Relaxed point defects in W3O8Zn3 (R-3m)

Each is one defect in a periodic cell, named by the atoms that it adds and removes. Nearby atoms may have rearranged, and its site needn't be the most stable one. Unless it was free, the lattice is the bulk crystal's, which may come from another functional.

One Zn vacancy (O48W18Zn17, charge +2), loosely relaxed in r2SCAN:
83
Lattice="-8.6363 -4.9862 0 -8.6363 4.9862 0 -2.8788 -1.6621 -12.9343" pbc="T T T"
Zn -11.727 -3.521 -12.442
Zn -8.911 1.573 -12.441
Zn -8.629 -4.982 -11.07
Zn -11.445 0.035 -11.125
Zn -5.693 0.043 -11.123
O -11.533 -3.356 -10.531
O -14.589 1.548 -10.485
O -8.672 1.661 -10.531
O -14.387 -3.264 -10.064
O -8.647 -3.258 -10.061
O -15.781 -0.873 -10.061
O -10.021 -0.855 -10.065
O -12.966 -0.835 -10.098
O -7.207 -0.84 -10.095
O -10.126 -5.846 -10.046
O -4.294 -0.887 -10.036
O -11.551 1.712 -10.037
W -16.002 -2.591 -9.059
W -10.245 -2.59 -9.06
W -7.062 -2.459 -9.14
W -14.294 0.097 -9.141
W -11.516 -4.822 -9.038
W -12.802 -2.634 -9.034
W -4.499 -2.598 -9.041
W -8.682 0.202 -9.034
W -9.935 2.41 -9.038
O -7.128 -4.116 -8.027
O -8.626 -1.679 -7.97
O -14.403 -1.646 -7.97
O -2.919 -1.685 -7.948
O -12.906 -4.141 -7.789
O -10.121 -4.125 -7.812
O -17.269 -1.717 -7.812
O -11.527 -1.708 -7.834
O -5.782 -1.696 -7.833
O -12.994 0.825 -7.834
O -7.243 0.843 -7.834
O -10.039 0.865 -7.789
Zn -8.579 -4.953 -6.966
Zn -11.509 -0.017 -6.876
Zn -5.769 0.012 -6.878
Zn -14.379 -1.654 -6.012
Zn -8.622 -1.653 -6.012
Zn -2.874 -1.659 -6.012
O -12.9 -2.52 -5.116
O -10.126 -2.507 -5.141
O -7.125 -2.511 -5.134
O -4.334 -2.501 -5.051
O -2.879 0.036 -5.07
O -14.374 0.072 -5.134
O -8.634 0.061 -5.115
O -10.045 2.476 -5.07
O -7.236 2.458 -5.141
O -8.617 -4.974 -5.015
O -11.51 0.014 -4.954
O -5.743 -0.001 -4.955
W -7.034 -4.061 -3.884
W -10.214 -4.032 -3.891
W -11.507 -1.834 -3.871
W -5.774 -1.846 -3.853
W -13.122 0.91 -3.852
W -9.897 0.914 -3.853
W -7.342 0.925 -3.873
W -4.157 0.946 -3.853
W -8.599 3.145 -3.891
O -8.622 -3.359 -2.884
O -15.856 -0.801 -2.884
O -10.108 -0.81 -2.858
O -5.757 1.624 -2.859
O -12.915 -0.816 -2.849
O -7.165 -0.803 -2.85
O -4.421 -0.762 -2.775
O -1.307 -0.754 -2.81
O -11.508 1.541 -2.775
O -11.482 -3.297 -2.381
O -5.781 -3.337 -2.37
O -8.598 1.679 -2.383
Zn -2.855 -1.647 -2.253
Zn -14.394 -1.66 -1.847
Zn -8.635 -1.664 -1.847
Zn -5.928 -3.423 -0.46
Zn -11.23 -3.041 -0.5
Zn -8.247 1.772 -0.503

One Zn vacancy (O48W18Zn17, charge -2), loosely relaxed in r2SCAN:
83
Lattice="-8.6363 -4.9862 0 -8.6363 4.9862 0 -2.8788 -1.6621 -12.9343" pbc="T T T"
Zn -11.545 -3.426 -12.474
Zn -8.73 1.693 -12.475
Zn -17.272 -0.001 -11.206
Zn -11.547 0.01 -11.085
Zn -5.764 -0.035 -11.085
O -11.523 -3.334 -10.565
O -8.647 1.659 -10.567
O -14.415 1.649 -10.505
O -14.404 -3.293 -10.077
O -13.004 -0.869 -10.068
O -10.052 -0.856 -10.078
O -7.254 -0.857 -10.069
O -4.278 -0.858 -10.072
O -18.741 -0.849 -10.091
O -11.517 1.708 -10.071
O -8.659 -3.287 -10.041
O -15.811 -0.871 -10.04
W -11.516 -4.811 -9.073
W -16.001 -2.59 -9.071
W -12.806 -2.597 -9.068
W -10.24 -2.591 -9.071
W -7.04 -2.605 -9.057
W -14.412 0.19 -9.056
W -8.65 0.18 -9.069
W -13.138 2.385 -9.064
W -9.921 2.402 -9.074
O -14.403 -1.693 -7.959
O -8.666 -1.655 -7.96
O -11.507 3.327 -7.967
O -12.912 -4.14 -7.82
O -10.141 -4.132 -7.811
O -7.164 -4.137 -7.794
O -17.284 -1.731 -7.81
O -11.529 -1.728 -7.819
O -5.767 -1.713 -7.816
O -13.002 0.846 -7.815
O -7.26 0.849 -7.818
O -10.04 0.857 -7.82
Zn -8.658 -4.999 -6.914
Zn -11.519 -0.011 -6.919
Zn -5.768 0 -6.919
Zn -14.412 -1.677 -6.027
Zn -8.66 -1.668 -6.027
Zn -2.885 -1.664 -6.028
O -4.382 -2.528 -5.157
O -12.919 -2.526 -5.13
O -10.138 -2.538 -5.126
O -7.178 -2.526 -5.13
O -14.415 0.036 -5.13
O -8.648 0.049 -5.13
O -2.895 0.055 -5.136
O -10.037 2.454 -5.136
O -7.268 2.464 -5.126
O -8.671 -5.005 -4.977
O -11.513 -0.024 -4.988
O -5.779 0.016 -4.988
W -10.256 -4.084 -3.873
W -7.043 -4.065 -3.879
W -11.527 -1.858 -3.88
W -5.767 -1.866 -3.894
W -13.137 0.927 -3.894
W -9.937 0.911 -3.88
W -7.374 0.922 -3.879
W -4.181 0.913 -3.879
W -8.666 3.133 -3.872
O -8.663 -3.387 -2.873
O -15.903 -0.821 -2.873
O -12.924 -0.82 -2.88
O -10.126 -0.822 -2.869
O -7.173 -0.808 -2.879
O -4.371 -0.804 -2.915
O -11.52 1.605 -2.916
O -5.777 1.617 -2.869
O -1.443 -0.832 -2.85
O -11.533 -3.337 -2.386
O -5.757 -3.323 -2.437
O -8.658 1.655 -2.384
Zn -8.629 -1.686 -1.863
Zn -14.412 -1.641 -1.863
Zn -2.924 -1.687 -1.739
Zn -11.422 -3.341 -0.478
Zn -8.608 1.752 -0.477
Zn -4.393 -2.534 -0.067

One Zn vacancy (O48W18Zn17, charge -4), loosely relaxed in r2SCAN:
83
Lattice="-8.6363 -4.9862 0 -8.6363 4.9862 0 -2.8788 -1.6621 -12.9343" pbc="T T T"
Zn -10.735 -3.928 -12.485
Zn -9.6 1.451 -12.482
Zn -8.714 -4.921 -11.189
Zn -5.73 0.048 -11.123
Zn -11.44 0.106 -11.136
O -11.468 -3.309 -10.548
O -5.745 -3.252 -10.505
O -8.68 1.708 -10.54
O -14.391 -3.221 -10.075
O -8.633 -3.239 -10.05
O -15.829 -0.779 -10.067
O -12.958 -0.782 -10.06
O -7.219 -0.788 -10.071
O -10.112 -5.793 -9.985
O -10.025 -0.807 -10.038
O -4.271 -0.798 -10.038
O -11.508 1.765 -10.015
W -15.995 -2.52 -9.084
W -12.785 -2.528 -9.085
W -10.23 -2.549 -9.052
W -7.02 -2.533 -9.06
W -8.627 0.241 -9.052
W -14.392 0.251 -9.077
W -11.516 -4.746 -9.029
W -4.492 -2.534 -9.039
W -9.91 2.442 -9.019
O -14.388 -1.617 -7.971
O -8.633 -1.606 -7.943
O -2.878 -1.608 -7.915
O -12.921 -4.057 -7.806
O -10.128 -4.068 -7.772
O -7.15 -4.078 -7.812
O -17.251 -1.673 -7.788
O -11.518 -1.667 -7.814
O -5.765 -1.648 -7.793
O -13.006 0.902 -7.799
O -10.011 0.896 -7.774
O -7.225 0.92 -7.822
Zn -8.626 -4.934 -6.908
Zn -11.519 0.04 -6.908
Zn -5.76 0.069 -6.874
Zn -14.395 -1.635 -6.009
Zn -8.633 -1.614 -5.991
Zn -2.889 -1.602 -5.984
O -12.915 -2.503 -5.102
O -10.127 -2.496 -5.127
O -4.367 -2.456 -5.095
O -7.135 -2.447 -5.101
O -14.397 0.109 -5.148
O -8.628 0.107 -5.106
O -2.901 0.101 -5.094
O -10.041 2.508 -5.115
O -7.253 2.513 -5.103
O -8.653 -4.948 -4.987
O -11.507 0.038 -4.985
O -5.762 0.063 -4.942
W -7.032 -4.014 -3.871
W -11.507 -1.814 -3.87
W -13.121 0.973 -3.874
W -9.922 0.976 -3.856
W -10.236 -4.046 -3.847
W -5.742 -1.791 -3.812
W -4.17 0.947 -3.804
W -7.367 0.983 -3.827
W -8.671 3.198 -3.847
O -8.634 -3.304 -2.885
O -15.865 -0.757 -2.894
O -12.931 -0.798 -2.903
O -10.104 -0.788 -2.851
O -1.332 -0.724 -2.852
O -7.197 -0.752 -2.838
O -4.436 -0.716 -2.827
O -11.52 1.546 -2.827
O -5.776 1.709 -2.816
O -14.392 1.66 -2.383
O -8.664 1.719 -2.364
O -11.482 -3.263 -2.349
Zn -14.409 -1.542 -1.766
Zn -8.65 -1.628 -1.742
Zn -11.567 1.056 -0.695
Zn -11.034 -3 -0.471
Zn -9.184 1.565 -0.452
Zn -13.943 0.579 -0.367

One Zn vacancy (O48W18Zn17, charge +1, atomic moments summing to 1 μB), loosely relaxed in r2SCAN:
83
Lattice="-8.6363 -4.9862 0 -8.6363 4.9862 0 -2.8788 -1.6621 -12.9343" pbc="T T T"
Zn -11.731 -3.461 -12.443
Zn -8.854 1.537 -12.443
Zn -8.637 -4.986 -11.078
Zn -11.485 0.018 -11.091
Zn -5.727 0.016 -11.091
O -11.526 -3.342 -10.545
O -14.478 1.612 -10.519
O -8.656 1.66 -10.545
O -10.125 -5.846 -10.058
O -14.391 -3.267 -10.067
O -8.639 -3.274 -10.07
O -15.792 -0.859 -10.071
O -10.024 -0.858 -10.067
O -4.283 -0.869 -10.051
O -12.979 -0.849 -10.076
O -7.224 -0.845 -10.075
O -11.531 1.712 -10.052
W -15.996 -2.584 -9.065
W -10.235 -2.59 -9.065
W -4.497 -2.596 -9.059
W -7.043 -2.528 -9.109
W -14.347 0.149 -9.11
W -11.515 -4.813 -9.049
W -12.796 -2.611 -9.047
W -8.659 0.195 -9.047
W -9.926 2.406 -9.049
O -14.392 -1.661 -7.969
O -8.634 -1.663 -7.969
O -2.895 -1.672 -7.952
O -15.784 0.858 -7.922
O -12.903 -4.133 -7.797
O -10.124 -4.125 -7.81
O -17.27 -1.72 -7.811
O -11.517 -1.717 -7.824
O -5.77 -1.708 -7.827
O -13 0.842 -7.828
O -10.03 0.864 -7.797
O -7.245 0.855 -7.824
Zn -8.612 -4.973 -6.942
Zn -11.513 -0.01 -6.906
Zn -5.764 0.006 -6.906
Zn -14.385 -1.658 -6.029
Zn -8.629 -1.654 -6.029
Zn -2.875 -1.659 -6.028
O -12.904 -2.52 -5.118
O -10.124 -2.512 -5.135
O -7.134 -2.512 -5.133
O -4.333 -2.501 -5.058
O -2.877 0.03 -5.064
O -14.379 0.065 -5.133
O -8.636 0.059 -5.118
O -10.05 2.482 -5.064
O -7.239 2.463 -5.135
O -8.628 -4.98 -4.991
O -11.51 0.012 -4.965
O -5.746 0 -4.965
W -7.035 -4.061 -3.885
W -10.22 -4.032 -3.881
W -11.51 -1.837 -3.876
W -5.777 -1.848 -3.864
W -13.126 0.909 -3.864
W -9.896 0.913 -3.858
W -7.347 0.924 -3.876
W -4.159 0.948 -3.858
W -8.603 3.139 -3.881
O -8.622 -3.359 -2.88
O -15.857 -0.8 -2.879
O -12.917 -0.814 -2.856
O -10.112 -0.81 -2.863
O -7.165 -0.806 -2.857
O -5.759 1.622 -2.864
O -4.426 -0.764 -2.78
O -1.311 -0.756 -2.796
O -11.512 1.538 -2.78
O -11.49 -3.294 -2.378
O -5.778 -3.335 -2.382
O -8.599 1.671 -2.378
Zn -2.862 -1.65 -2.257
Zn -14.392 -1.664 -1.844
Zn -8.638 -1.66 -1.844
Zn -5.929 -3.423 -0.468
Zn -11.234 -3.036 -0.484
Zn -8.247 1.763 -0.484

One Zn vacancy (O48W18Zn17, charge -1, atomic moments summing to 0.6 μB), loosely relaxed in r2SCAN:
83
Lattice="-8.6363 -4.9862 0 -8.6363 4.9862 0 -2.8788 -1.6621 -12.9343" pbc="T T T"
Zn -11.759 -3.271 -12.471
Zn -8.712 1.43 -12.467
Zn -8.593 -4.962 -11.086
Zn -11.526 0.001 -11.082
Zn -5.761 -0.012 -11.082
O -11.522 -3.317 -10.575
O -8.633 1.651 -10.57
O -14.404 1.655 -10.513
O -10.102 -5.833 -10.117
O -14.389 -3.278 -10.073
O -8.647 -3.263 -10.065
O -15.784 -0.872 -10.065
O -12.99 -0.865 -10.074
O -10.033 -0.853 -10.073
O -7.243 -0.847 -10.074
O -4.274 -0.849 -10.086
O -11.508 1.708 -10.086
W -11.513 -4.8 -9.086
W -15.988 -2.59 -9.072
W -12.788 -2.592 -9.064
W -10.24 -2.583 -9.074
W -7.025 -2.592 -9.06
W -14.392 0.196 -9.06
W -8.638 0.187 -9.062
W -13.126 2.393 -9.074
W -9.915 2.403 -9.085
O -14.393 -1.685 -7.962
O -8.656 -1.655 -7.962
O -2.861 -1.651 -7.978
O -12.9 -4.139 -7.822
O -10.124 -4.134 -7.832
O -17.277 -1.717 -7.832
O -11.515 -1.722 -7.813
O -5.754 -1.708 -7.821
O -15.796 0.85 -7.814
O -12.991 0.856 -7.821
O -10.033 0.869 -7.823
O -7.249 0.859 -7.814
Zn -17.285 -0.009 -6.909
Zn -11.51 -0.002 -6.918
Zn -5.757 0.003 -6.918
Zn -14.42 -1.677 -6.029
Zn -8.663 -1.675 -6.028
Zn -2.891 -1.668 -6.037
O -12.927 -2.533 -5.132
O -10.14 -2.545 -5.121
O -7.185 -2.535 -5.12
O -4.381 -2.528 -5.131
O -14.425 0.033 -5.12
O -8.658 0.046 -5.132
O -2.898 0.039 -5.11
O -10.052 2.46 -5.11
O -7.276 2.465 -5.12
O -8.678 -5.008 -4.965
O -11.521 -0.024 -4.985
O -5.781 0.009 -4.985
W -10.261 -4.078 -3.86
W -7.055 -4.072 -3.866
W -11.537 -1.863 -3.885
W -5.783 -1.866 -3.89
W -13.145 0.912 -3.89
W -9.939 0.902 -3.877
W -7.381 0.913 -3.885
W -4.188 0.917 -3.877
W -8.664 3.129 -3.86
O -8.669 -3.385 -2.855
O -15.903 -0.827 -2.854
O -12.932 -0.827 -2.87
O -10.143 -0.823 -2.874
O -7.184 -0.812 -2.87
O -4.394 -0.802 -2.881
O -11.53 1.584 -2.881
O -5.785 1.602 -2.873
O -1.441 -0.83 -2.82
O -11.546 -3.324 -2.378
O -5.761 -3.325 -2.428
O -8.654 1.637 -2.38
Zn -14.413 -1.667 -1.861
Zn -8.652 -1.675 -1.862
Zn -2.949 -1.701 -1.864
Zn -11.47 -3.088 -0.479
Zn -8.41 1.584 -0.481
Zn -4.505 -2.598 -0.151

One Zn vacancy (O48W18Zn17, charge -3, atomic moments summing to 0.5 μB), loosely relaxed in r2SCAN:
83
Lattice="-8.6363 -4.9862 0 -8.6363 4.9862 0 -2.8788 -1.6621 -12.9343" pbc="T T T"
Zn -9.416 1.54 -12.457
Zn -10.966 -3.742 -12.45
Zn -8.679 -4.938 -11.158
Zn -5.744 0.028 -11.088
Zn -11.47 0.092 -11.098
O -11.475 -3.312 -10.553
O -8.684 1.694 -10.556
O -5.748 -3.266 -10.498
O -14.39 -3.231 -10.073
O -8.641 -3.248 -10.061
O -15.816 -0.798 -10.06
O -12.964 -0.799 -10.059
O -7.233 -0.804 -10.062
O -10.12 -5.799 -10.02
O -10.03 -0.815 -10.046
O -4.273 -0.807 -10.041
O -11.508 1.762 -10.026
W -10.229 -2.554 -9.052
W -15.998 -2.534 -9.086
W -12.786 -2.54 -9.079
W -7.023 -2.548 -9.055
W -14.391 0.242 -9.067
W -8.634 0.231 -9.053
W -11.515 -4.758 -9.035
W -4.495 -2.544 -9.038
W -9.911 2.438 -9.029
O -14.39 -1.635 -7.97
O -8.64 -1.614 -7.942
O -2.873 -1.612 -7.925
O -12.916 -4.07 -7.806
O -10.126 -4.081 -7.784
O -7.154 -4.091 -7.809
O -17.256 -1.681 -7.798
O -11.517 -1.679 -7.812
O -5.767 -1.661 -7.793
O -13 0.892 -7.798
O -10.017 0.894 -7.783
O -7.233 0.91 -7.822
Zn -8.63 -4.949 -6.905
Zn -11.514 0.028 -6.902
Zn -5.762 0.059 -6.884
Zn -14.39 -1.641 -6.011
Zn -8.626 -1.628 -5.988
Zn -2.884 -1.61 -5.99
O -12.911 -2.497 -5.092
O -10.123 -2.496 -5.109
O -7.127 -2.46 -5.095
O -4.359 -2.47 -5.096
O -14.388 0.098 -5.136
O -8.625 0.097 -5.106
O -2.892 0.096 -5.099
O -10.036 2.5 -5.116
O -7.251 2.509 -5.106
O -8.645 -4.947 -4.984
O -11.505 0.029 -4.976
O -5.755 0.048 -4.951
W -7.028 -4.024 -3.867
W -11.507 -1.819 -3.858
W -13.115 0.964 -3.868
W -9.915 0.966 -3.857
W -8.668 3.195 -3.852
W -10.232 -4.056 -3.844
W -5.727 -1.796 -3.815
W -4.163 0.937 -3.814
W -7.358 0.976 -3.838
O -8.626 -3.32 -2.872
O -15.862 -0.762 -2.888
O -12.92 -0.788 -2.857
O -1.327 -0.733 -2.85
O -10.101 -0.789 -2.835
O -7.177 -0.756 -2.846
O -4.429 -0.725 -2.83
O -11.511 1.555 -2.826
O -5.771 1.694 -2.827
O -14.385 1.65 -2.365
O -8.656 1.715 -2.367
O -11.494 -3.287 -2.349
Zn -14.418 -1.567 -1.781
Zn -8.62 -1.638 -1.788
Zn -11.511 1.206 -0.732
Zn -11.289 -3.149 -0.459
Zn -14.021 0.903 -0.454
Zn -9.019 1.684 -0.454

One W vacancy (O48W17Zn18, charge -2), loosely relaxed in r2SCAN:
83
Lattice="-8.6363 -4.9862 0 -8.6363 4.9862 0 -2.8788 -1.6621 -12.9343" pbc="T T T"
Zn -5.979 -3.45 -12.446
Zn -8.918 1.373 -12.445
Zn -11.926 -3.318 -12.277
Zn -11.529 -0.004 -11.07
Zn -5.751 0.032 -11.063
Zn -8.696 -4.933 -10.996
O -5.762 -3.266 -10.594
O -8.676 1.63 -10.597
O -11.487 -3.358 -10.394
O -13.112 -0.676 -10.285
O -14.581 -3.253 -10.249
O -10.03 -0.858 -10.096
O -7.235 -0.87 -10.116
O -4.269 -0.852 -10.097
O -15.868 -0.806 -10.077
O -11.492 1.728 -10.104
O -10.175 -5.835 -10.031
O -8.67 -3.209 -10.012
W -15.906 -2.603 -9.154
W -14.336 0.131 -9.151
W -7.003 -2.581 -9.054
W -8.616 0.187 -9.081
W -13.099 2.393 -9.093
W -9.891 2.375 -9.057
W -11.574 -4.792 -9.009
W -10.279 -2.538 -9.017
O -8.606 -1.673 -7.96
O -14.52 -1.583 -7.999
O -11.486 3.302 -7.959
O -10.071 -4.154 -7.869
O -12.803 -4.314 -7.825
O -7.122 -4.105 -7.816
O -17.275 -1.737 -7.825
O -11.297 -1.706 -7.829
O -5.728 -1.73 -7.813
O -12.987 0.835 -7.849
O -10.001 0.853 -7.807
O -7.212 0.863 -7.84
Zn -17.197 -0.035 -6.972
Zn -11.524 -0.008 -6.96
Zn -5.747 0.016 -6.955
Zn -14.396 -1.658 -6.139
Zn -8.629 -1.678 -6.045
Zn -11.515 3.317 -6.039
O -12.925 -2.515 -5.115
O -10.116 -2.523 -5.114
O -7.161 -2.525 -5.085
O -14.401 0.032 -5.083
O -8.635 0.035 -5.109
O -2.875 0.044 -5.108
O -13.004 2.462 -5.104
O -10.033 2.46 -5.106
O -7.223 2.464 -5.106
O -17.266 -0.003 -4.97
O -11.521 -0.004 -4.982
O -5.757 -0.009 -4.979
W -10.234 -4.061 -3.87
W -11.522 -1.854 -3.881
W -5.763 -1.853 -3.858
W -13.121 0.916 -3.865
W -9.912 0.914 -3.866
W -7.36 0.915 -3.876
W -4.157 0.925 -3.872
W -8.628 3.128 -3.876
W -15.679 0.915 -3.844
O -10.126 -0.813 -2.857
O -4.364 -0.805 -2.858
O -11.512 1.601 -2.861
O -5.758 1.594 -2.859
O -10.035 4.173 -2.856
O -8.645 -3.368 -2.826
O -15.886 -0.813 -2.837
O -12.911 -0.814 -2.841
O -7.165 -0.816 -2.826
O -11.508 -3.318 -2.379
O -14.381 1.665 -2.353
O -8.626 1.657 -2.378
Zn -14.391 -1.683 -1.831
Zn -8.669 -1.646 -1.757
Zn -11.521 3.314 -1.847
Zn -11.166 -3.14 -0.472
Zn -8.243 1.752 -0.478
Zn -5.532 -3.078 -0.427

One W vacancy (O48W17Zn18, charge -1, atomic moments summing to 0.9 μB), loosely relaxed in r2SCAN:
83
Lattice="-8.6363 -4.9862 0 -8.6363 4.9862 0 -2.8788 -1.6621 -12.9343" pbc="T T T"
Zn -6.072 -3.44 -12.456
Zn -8.92 1.444 -12.441
Zn -11.887 -3.39 -12.304
Zn -11.461 0.026 -11.104
Zn -5.736 0.034 -11.07
Zn -8.694 -4.946 -11.001
O -5.846 -3.327 -10.568
O -8.681 1.636 -10.573
O -11.491 -3.366 -10.398
O -13.058 -0.668 -10.28
O -14.575 -3.26 -10.233
O -10.024 -0.86 -10.092
O -7.229 -0.872 -10.09
O -4.285 -0.887 -10.073
O -15.844 -0.811 -10.063
O -11.52 1.72 -10.076
O -10.182 -5.839 -10.035
O -8.671 -3.21 -10.016
W -14.28 0.037 -9.171
W -15.904 -2.619 -9.141
W -7.031 -2.545 -9.059
W -8.637 0.194 -9.064
W -13.122 2.375 -9.076
W -11.574 -4.791 -9
W -10.295 -2.548 -9.014
W -9.906 2.388 -9.041
O -8.609 -1.667 -7.959
O -14.511 -1.566 -7.987
O -11.519 3.296 -7.959
O -10.069 -4.157 -7.876
O -7.138 -4.083 -7.894
O -12.818 -4.309 -7.839
O -17.275 -1.73 -7.83
O -11.31 -1.698 -7.842
O -5.736 -1.72 -7.815
O -12.981 0.809 -7.849
O -10.012 0.859 -7.799
O -7.22 0.859 -7.831
Zn -17.19 -0.028 -6.978
Zn -11.514 -0.013 -6.919
Zn -5.748 0.024 -6.929
Zn -14.383 -1.658 -6.102
Zn -8.63 -1.666 -6.028
Zn -11.514 3.32 -6.026
O -12.912 -2.514 -5.115
O -10.118 -2.518 -5.119
O -7.152 -2.522 -5.098
O -14.394 0.043 -5.094
O -8.634 0.047 -5.108
O -2.875 0.051 -5.115
O -13.004 2.463 -5.106
O -10.031 2.46 -5.11
O -7.223 2.465 -5.115
O -17.259 0.003 -4.991
O -11.516 -0.001 -4.968
O -5.754 -0.003 -4.974
W -10.228 -4.062 -3.88
W -11.514 -1.849 -3.873
W -5.762 -1.847 -3.86
W -15.677 0.919 -3.854
W -13.118 0.92 -3.862
W -9.912 0.919 -3.861
W -7.354 0.921 -3.875
W -4.155 0.924 -3.87
W -8.626 3.136 -3.886
O -10.118 -0.811 -2.852
O -4.363 -0.802 -2.859
O -11.511 1.606 -2.855
O -5.754 1.603 -2.859
O -10.032 4.176 -2.861
O -8.641 -3.371 -2.84
O -15.885 -0.807 -2.85
O -12.909 -0.811 -2.841
O -7.162 -0.811 -2.831
O -11.498 -3.324 -2.381
O -14.384 1.666 -2.355
O -8.619 1.673 -2.38
Zn -2.883 -1.665 -1.853
Zn -14.394 -1.669 -1.842
Zn -8.657 -1.659 -1.779
Zn -11.169 -3.207 -0.478
Zn -8.245 1.827 -0.499
Zn -5.525 -3.127 -0.435

One O vacancy (O47W18Zn18, charge +2), loosely relaxed in r2SCAN:
83
Lattice="-8.6363 -4.9862 0 -8.6363 4.9862 0 -2.8788 -1.6621 -12.9343" pbc="T T T"
Zn -11.912 -3.414 -12.482
Zn -14.641 1.461 -12.468
Zn -8.893 1.514 -12.47
Zn -11.611 0.091 -11.166
Zn -5.872 0.075 -11.173
Zn -17.233 -0.004 -11.08
O -11.549 -3.302 -10.591
O -14.388 1.638 -10.546
O -8.613 1.672 -10.547
O -10.083 -0.868 -10.234
O -4.286 -0.779 -10.224
O -7.276 -0.886 -10.117
O -11.492 1.784 -10.096
O -14.369 -3.285 -10.031
O -15.755 -0.863 -10.024
O -12.96 -0.846 -10.042
O -10.047 -5.767 -9.946
O -8.654 -3.351 -9.947
W -11.628 -4.875 -9.172
W -10.216 -2.43 -9.18
W -15.967 -2.598 -9.058
W -4.464 -2.575 -9.086
W -8.618 0.188 -9.075
W -12.761 -2.594 -9.047
W -7.019 -2.582 -9.05
W -14.361 0.191 -9.049
W -9.894 2.396 -9.043
O -8.66 -1.695 -7.971
O -2.855 -1.612 -7.97
O -14.375 -1.66 -7.935
O -5.728 -1.671 -7.871
O -10.04 0.822 -7.863
O -12.82 -4.177 -7.797
O -17.252 -1.732 -7.797
O -11.421 -1.748 -7.807
O -7.228 0.828 -7.837
O -15.757 0.869 -7.794
O -12.964 0.886 -7.834
Zn -11.506 -0.007 -6.89
Zn -5.731 0.009 -6.881
Zn -16.852 -0.231 -6.726
Zn -14.371 -1.681 -5.968
Zn -8.643 -1.665 -5.982
Zn -2.903 -1.67 -5.985
O -12.902 -2.546 -5.13
O -10.14 -2.546 -5.139
O -7.165 -2.536 -5.1
O -4.396 -2.533 -5.125
O -14.437 0.054 -5.107
O -8.651 0.064 -5.133
O -2.885 0.054 -5.119
O -10.038 2.464 -5.121
O -7.271 2.48 -5.126
O -11.537 -0.004 -4.982
O -5.769 -0.006 -4.972
O -8.648 -4.986 -4.936
W -10.253 -4.064 -3.861
W -11.526 -1.853 -3.885
W -5.773 -1.852 -3.862
W -13.132 0.916 -3.868
W -9.936 0.918 -3.873
W -7.373 0.92 -3.878
W -4.173 0.911 -3.86
W -8.658 3.133 -3.855
W -7.057 -4.063 -3.823
O -12.928 -0.822 -2.863
O -10.139 -0.811 -2.885
O -7.175 -0.805 -2.856
O -4.377 -0.813 -2.861
O -11.534 1.599 -2.87
O -5.773 1.608 -2.876
O -8.659 -3.374 -2.842
O -15.9 -0.814 -2.839
O -1.42 -0.816 -2.843
O -11.524 -3.315 -2.383
O -5.75 -3.317 -2.356
O -8.645 1.651 -2.383
Zn -14.409 -1.677 -1.87
Zn -8.665 -1.65 -1.867
Zn -11.539 3.308 -1.866
Zn -11.288 -3.024 -0.525
Zn -14.106 1.807 -0.472
Zn -8.419 1.922 -0.52

One O vacancy (O47W18Zn18, charge +1, atomic moments summing to 0.6 μB), loosely relaxed in r2SCAN:
83
Lattice="-8.6363 -4.9862 0 -8.6363 4.9862 0 -2.8788 -1.6621 -12.9343" pbc="T T T"
Zn -11.806 -3.47 -12.451
Zn -14.654 1.488 -12.457
Zn -8.916 1.508 -12.457
Zn -17.222 -0.012 -11.083
Zn -11.538 0.021 -11.118
Zn -5.772 0.037 -11.116
O -11.492 -3.34 -10.544
O -14.375 1.63 -10.546
O -8.603 1.659 -10.549
O -15.742 -0.872 -10.051
O -10.033 -0.878 -10.15
O -7.231 -0.876 -10.104
O -4.243 -0.828 -10.145
O -11.484 1.735 -10.09
O -14.346 -3.291 -10.022
O -8.617 -3.326 -10.002
O -12.946 -0.866 -10.031
O -18.684 -0.826 -10.001
W -11.532 -4.851 -9.091
W -15.957 -2.593 -9.052
W -6.995 -2.587 -9.051
W -10.192 -2.527 -9.105
W -8.606 0.172 -9.074
W -13.081 2.397 -9.08
W -12.746 -2.602 -9.023
W -14.362 0.175 -9.04
W -9.885 2.378 -9.049
O -8.62 -1.682 -7.968
O -11.484 3.331 -7.968
O -14.361 -1.673 -7.943
O -12.812 -4.177 -7.775
O -7.141 -4.123 -7.807
O -11.416 -1.757 -7.782
O -17.263 -1.715 -7.812
O -5.712 -1.696 -7.846
O -10.012 0.821 -7.84
O -7.219 0.838 -7.826
O -12.965 0.865 -7.822
Zn -8.701 -4.943 -6.974
Zn -11.495 -0.009 -6.895
Zn -5.732 0.001 -6.892
Zn -14.42 -1.653 -6
Zn -8.656 -1.651 -6.006
Zn -2.909 -1.661 -6.006
O -12.93 -2.519 -5.116
O -10.153 -2.52 -5.138
O -7.167 -2.509 -5.123
O -4.396 -2.515 -5.121
O -14.417 0.066 -5.122
O -8.664 0.062 -5.118
O -2.905 0.064 -5.126
O -10.057 2.46 -5.131
O -7.272 2.463 -5.132
O -8.675 -4.966 -5.016
O -11.543 0.003 -4.973
O -5.776 0.005 -4.969
W -10.265 -4.053 -3.877
W -7.064 -4.052 -3.875
W -11.54 -1.845 -3.873
W -5.783 -1.843 -3.867
W -13.147 0.93 -3.872
W -9.947 0.927 -3.867
W -7.382 0.93 -3.877
W -4.181 0.93 -3.858
W -8.667 3.147 -3.896
O -8.665 -3.371 -2.874
O -15.912 -0.798 -2.882
O -12.941 -0.804 -2.853
O -10.145 -0.802 -2.866
O -7.183 -0.8 -2.853
O -4.387 -0.802 -2.86
O -1.426 -0.802 -2.869
O -11.543 1.612 -2.865
O -5.785 1.616 -2.863
O -11.524 -3.31 -2.372
O -5.779 -3.317 -2.37
O -8.655 1.687 -2.39
Zn -14.437 -1.655 -1.87
Zn -8.665 -1.663 -1.862
Zn -2.902 -1.663 -1.866
Zn -11.248 -3.102 -0.496
Zn -14.12 1.818 -0.484
Zn -8.416 1.854 -0.504
